Relaxed structures: R-3m HgIn(11-20) on F-43m BP(100)

3 cells of HgIn(11-20) on 8 of BP(100), with [1-100] along [01-1]; the film is strained by +0.7% and −1.3% in the plane and +0.7% along its normal. The learned potential PET-MAD placed the film on the substrate, for up to three pairs of terminations. DFT then relaxed up to 6 Å on each side of the interface, with the rest of the substrate held and the rest of the film rigid, and the same atoms of each slab alone.

The strained slab of R-3m HgIn(11-20) alone (21 Hg and 21 In atoms), relaxed in r2SCAN+rVV10:
42
Lattice="0 6.4021 0 -12.8041 0 0 0 0 24" pbc="T T F"
Hg -1.063 1.818 6.504
Hg -9.599 3.952 6.504
Hg -5.331 6.086 6.504
In -7.471 1.815 6.664
In -3.202 3.949 6.664
In -11.738 6.083 6.664
Hg -9.602 0.746 8.389
In -3.2 0.748 8.439
In -11.736 2.882 8.439
Hg -5.334 2.88 8.389
In -7.468 5.016 8.439
Hg -1.066 5.014 8.389
In -7.473 1.819 10.223
Hg -1.069 1.821 10.222
Hg -9.605 3.955 10.222
In -3.205 3.953 10.223
In -11.742 6.087 10.223
Hg -5.337 6.089 10.222
Hg -9.609 0.758 12.009
In -3.207 0.758 12.009
In -11.743 2.892 12.009
Hg -5.341 2.892 12.009
In -7.475 5.026 12.009
Hg -1.073 5.026 12.009
In -7.474 1.823 13.778
Hg -1.071 1.824 13.782
Hg -9.607 3.958 13.782
In -3.206 3.957 13.778
In -11.742 6.091 13.778
Hg -5.339 6.092 13.782
Hg -9.601 0.748 15.612
In -3.202 0.746 15.573
In -11.738 2.881 15.573
Hg -5.332 2.882 15.612
In -7.47 5.015 15.573
Hg -1.064 5.016 15.612
In -7.468 1.815 17.341
In -3.2 3.95 17.341
In -11.736 6.084 17.341
Hg -1.065 1.816 17.496
Hg -9.601 3.95 17.496
Hg -5.333 6.084 17.496

The interface (80 B, 21 Hg, 21 In and 80 P atoms), relaxed in r2SCAN+rVV10:
202
Lattice="0 6.4021 0 -12.8041 0 0 0 0 48" pbc="T T F"
B -9.609 3.197 6.979
B -3.207 3.197 6.979
B -6.408 6.398 6.979
B -0.006 6.398 6.979
P -9.601 1.452 7.256
P -3.199 1.452 7.256
P -6.403 1.741 7.254
P -0.001 1.741 7.254
P -12.802 4.653 7.256
P -6.4 4.653 7.256
P -9.604 4.942 7.254
P -3.202 4.942 7.254
B -11.204 1.599 8.449
B -4.802 1.599 8.449
B -8.003 4.8 8.449
B -1.601 4.8 8.449
B -8 1.602 8.452
B -1.598 1.602 8.452
B -11.201 4.803 8.452
B -4.799 4.803 8.452
P -11.199 0 9.595
P -8.004 0 9.594
P -4.797 0 9.595
P -1.602 0 9.594
P -11.205 3.201 9.594
P -7.998 3.201 9.595
P -4.803 3.201 9.594
P -1.596 3.201 9.595
B -9.602 0.001 10.72
B -6.402 0 10.719
B -3.2 0.001 10.72
B 0 0 10.719
B -12.803 3.202 10.72
B -9.603 3.201 10.719
B -6.401 3.202 10.72
B -3.201 3.201 10.719
P -9.603 1.601 11.851
P -6.402 1.601 11.851
P -3.201 1.601 11.851
P 0 1.601 11.851
P -9.603 4.802 11.851
P -6.402 4.802 11.851
P -3.201 4.802 11.851
P 0 4.802 11.851
B -11.204 1.601 12.982
B -8.003 1.601 12.982
B -4.802 1.601 12.982
B -1.601 1.601 12.982
B -11.204 4.802 12.982
B -8.003 4.802 12.982
B -4.802 4.802 12.982
B -1.601 4.802 12.982
P -11.204 0 14.114
P -8.003 0 14.114
P -4.802 0 14.114
P -1.601 0 14.114
P -11.204 3.201 14.114
P -8.003 3.201 14.114
P -4.802 3.201 14.114
P -1.601 3.201 14.114
B -9.603 0 15.246
B -6.402 0 15.246
B -3.201 0 15.246
B 0 0 15.246
B -9.603 3.201 15.246
B -6.402 3.201 15.246
B -3.201 3.201 15.246
B 0 3.201 15.246
P -9.603 1.601 16.377
P -6.402 1.601 16.377
P -3.201 1.601 16.377
P 0 1.601 16.377
P -9.603 4.802 16.377
P -6.402 4.802 16.377
P -3.201 4.802 16.377
P 0 4.802 16.377
B -11.204 1.601 17.509
B -8.003 1.601 17.509
B -4.802 1.601 17.509
B -1.601 1.601 17.509
B -11.204 4.802 17.509
B -8.003 4.802 17.509
B -4.802 4.802 17.509
B -1.601 4.802 17.509
P -11.204 0 18.641
P -8.003 0 18.641
P -4.802 0 18.641
P -1.601 0 18.641
P -11.204 3.201 18.641
P -8.003 3.201 18.641
P -4.802 3.201 18.641
P -1.601 3.201 18.641
B -9.603 0 19.773
B -6.402 0 19.773
B -3.201 0 19.773
B 0 0 19.773
B -9.603 3.201 19.773
B -6.402 3.201 19.773
B -3.201 3.201 19.773
B 0 3.201 19.773
P -9.603 1.601 20.904
P -6.402 1.601 20.904
P -3.201 1.601 20.904
P 0 1.601 20.904
P -9.603 4.802 20.904
P -6.402 4.802 20.904
P -3.201 4.802 20.904
P 0 4.802 20.904
B -11.204 1.601 22.036
B -8.003 1.601 22.036
B -4.802 1.601 22.036
B -1.601 1.601 22.036
B -11.204 4.802 22.036
B -8.003 4.802 22.036
B -4.802 4.802 22.036
B -1.601 4.802 22.036
P -8.006 3.202 23.149
P -11.202 0.002 23.18
P -8.003 0 23.161
P -11.206 3.201 23.189
P -4.791 3.204 23.15
P -1.591 3.202 23.189
P -4.792 6.401 23.161
P -1.592 6.399 23.178
B -6.398 3.204 24.245
B -9.593 0.001 24.31
B -6.395 0.003 24.272
B -9.585 3.205 24.301
B -3.209 3.201 24.302
B -12.799 6.401 24.329
B -3.197 6.398 24.308
B -12.8 3.201 24.365
P -9.574 1.608 25.431
P -6.385 1.627 25.37
P -3.213 1.601 25.433
P -9.585 4.8 25.445
P -6.401 4.785 25.367
P -3.201 4.797 25.443
P 0 1.574 25.5
P -12.787 4.825 25.503
B -7.933 1.627 26.532
B -4.828 1.6 26.549
B -7.958 4.813 26.545
B -4.849 4.784 26.527
B -11.145 1.579 26.591
B -1.668 1.598 26.623
B -11.144 4.798 26.643
B -1.613 4.807 26.618
P -7.794 0.022 27.622
P -5.004 6.385 27.62
P -11.218 3.168 27.739
P -7.917 3.226 27.686
P -4.819 3.198 27.688
P -1.558 3.211 27.752
P -10.943 6.4 27.762
P -1.844 6.398 27.758
B -9.302 0.147 28.84
B -12.79 3.013 28.783
B -6.366 3.204 28.77
B -3.491 6.256 28.833
In -0.012 0.738 29.425
In -9.506 2.381 29.552
In -3.219 4.069 29.608
Hg -6.457 1.56 30.336
Hg -3.35 1.273 30.517
Hg -6.33 4.706 30.471
In -9.449 5.261 30.727
In -12.619 4.048 30.825
Hg -11.854 0.23 32.021
Hg -10.085 2.765 32.338
Hg -2.23 3.373 32.325
Hg -7.397 0.059 32.601
Hg -1.877 6.337 32.815
In -4.591 4.991 32.953
In -4.833 1.69 33.146
In -7.497 3.201 33.722
In -12.695 2.465 33.809
Hg -9.931 5.714 33.906
In -7.893 0.619 35.592
Hg -1.49 0.619 35.592
Hg -10.027 2.753 35.592
In -3.625 2.753 35.592
In -12.161 4.887 35.592
Hg -5.759 4.887 35.592
In -12.16 1.684 37.361
Hg -5.756 1.685 37.366
In -7.891 3.818 37.361
Hg -1.488 3.819 37.366
Hg -10.025 5.953 37.366
In -3.623 5.952 37.361
In -7.887 0.608 39.157
Hg -1.482 0.609 39.195
Hg -10.018 2.743 39.195
In -3.619 2.741 39.157
In -12.155 4.875 39.157
Hg -5.75 4.877 39.195
In -12.153 1.677 40.924
In -7.885 3.811 40.924
In -3.617 5.945 40.924
Hg -5.75 1.677 41.08
Hg -1.482 3.811 41.08
Hg -10.018 5.945 41.08
